Relaxed surfaces of MgNbN2 (I41/amd)

Miller indices refer to the conventional cell with roughly a = 4.4 Å, c = 8.8 Å. A slab's termination, or an adsorbate's site, needn't be the most stable one. Unless it was free, the lattice is the bulk crystal's, which may come from another functional.

A (001) slab (4 Mg, 8 N and 4 Nb atoms), relaxed in RPBE:
16
Lattice="4.3434 0 0 0 4.3434 0 0 0 21.5286" pbc="T T F"
N 2.172 0 7.356
N 0 2.172 7.378
Mg 2.172 2.172 7.365
Nb 0 0 7.573
N 0 0 9.645
Mg 2.172 0 9.649
Nb 0 2.172 9.62
N 2.172 2.172 9.638
Mg 0 0 11.879
N 2.172 0 11.883
N 0 2.172 11.891
Nb 2.172 2.172 11.908
Nb 2.172 0 13.955
N 0 0 14.172
Mg 0 2.172 14.164
N 2.172 2.172 14.151

A (001) slab with H added as an adsorbate (1 H, 8 Mg, 16 N and 8 Nb atoms), relaxed in RPBE with the first 16 atoms held:
33
Lattice="4.3434 4.3434 0 -4.3434 4.3434 0 0 0 21.5286" pbc="T T F"
Mg -2.172 2.172 6.115
N 0 2.172 6.128
Mg 2.172 2.172 6.115
N -2.172 4.343 6.106
N 2.172 4.343 6.106
N 0 6.515 6.128
Nb 0 0 6.323
Nb 0 4.343 6.323
N 0 0 8.395
N -2.172 2.172 8.388
Nb 0 2.172 8.37
N 2.172 2.172 8.388
Mg -2.172 4.343 8.399
N 0 4.343 8.395
Mg 2.172 4.343 8.399
Nb 0 6.515 8.37
N 0.003 2.166 10.645
N -2.155 4.343 10.591
Mg 0.009 4.343 10.639
N 0.003 6.521 10.645
Nb -2.178 2.268 10.665
N 2.166 4.343 10.67
Mg 4.321 4.343 10.656
Nb -2.178 6.419 10.665
Nb 2.035 4.343 12.698
N 2.182 2.221 12.902
Nb -2.34 4.343 12.902
N 0.118 4.343 12.875
N 2.182 6.466 12.902
Mg -0.024 2.191 13
N -4.268 4.343 12.958
Mg -0.024 6.496 12.999
H -1.987 4.343 14.697

A (001) slab with H added as an adsorbate (1 H, 8 Mg, 16 N and 8 Nb atoms), relaxed in RPBE with the first 16 atoms held:
33
Lattice="4.3434 4.3434 0 -4.3434 4.3434 0 0 0 21.5286" pbc="T T F"
Mg -2.172 2.172 6.115
N 0 2.172 6.128
Mg 2.172 2.172 6.115
N -2.172 4.343 6.106
N 2.172 4.343 6.106
N 0 6.515 6.128
Nb 0 0 6.323
Nb 0 4.343 6.323
N 0 0 8.395
N -2.172 2.172 8.388
Nb 0 2.172 8.37
N 2.172 2.172 8.388
Mg -2.172 4.343 8.399
N 0 4.343 8.395
Mg 2.172 4.343 8.399
Nb 0 6.515 8.37
Mg 0 0 10.55
N -2.17 4.343 10.648
Mg 0 4.343 10.567
N 2.17 4.343 10.648
N 0 2.146 10.676
Nb -2.172 2.172 10.678
Nb 2.172 2.172 10.678
N 0 6.541 10.676
Nb -2.042 4.343 12.702
Nb 2.042 4.343 12.702
Mg 0 2.142 12.886
N 0 4.343 12.897
Mg 0 6.545 12.886
N -2.172 2.172 12.953
N 2.172 2.172 12.953
N 0 0 13.174
H 0 0 14.209

A (001) slab (8 Mg, 16 N and 8 Nb atoms), relaxed in RPBE with the first 16 atoms held:
32
Lattice="4.3434 4.3434 0 -4.3434 4.3434 0 0 0 21.5286" pbc="T T F"
Mg -2.172 2.172 6.115
N 0 2.172 6.128
Mg 2.172 2.172 6.115
N -2.172 4.343 6.106
N 2.172 4.343 6.106
N 0 6.515 6.128
Nb 0 0 6.323
Nb 0 4.343 6.323
N 0 0 8.395
N -2.172 2.172 8.388
Nb 0 2.172 8.37
N 2.172 2.172 8.388
Mg -2.172 4.343 8.399
N 0 4.343 8.395
Mg 2.172 4.343 8.399
Nb 0 6.515 8.37
Mg 0 0 10.62
N -2.171 4.343 10.636
Mg -0.001 4.343 10.62
N 2.172 4.343 10.636
Nb -2.165 2.171 10.662
N 0.008 2.172 10.651
Nb -2.165 6.515 10.662
N 0.008 6.515 10.651
Nb -2.26 4.343 12.713
Nb 2.084 4.343 12.712
N -2.145 2.172 12.921
Mg 0.007 2.172 12.918
N -4.245 4.343 12.931
N 0.099 4.343 12.932
N -2.145 6.515 12.921
Mg 0.007 6.515 12.918
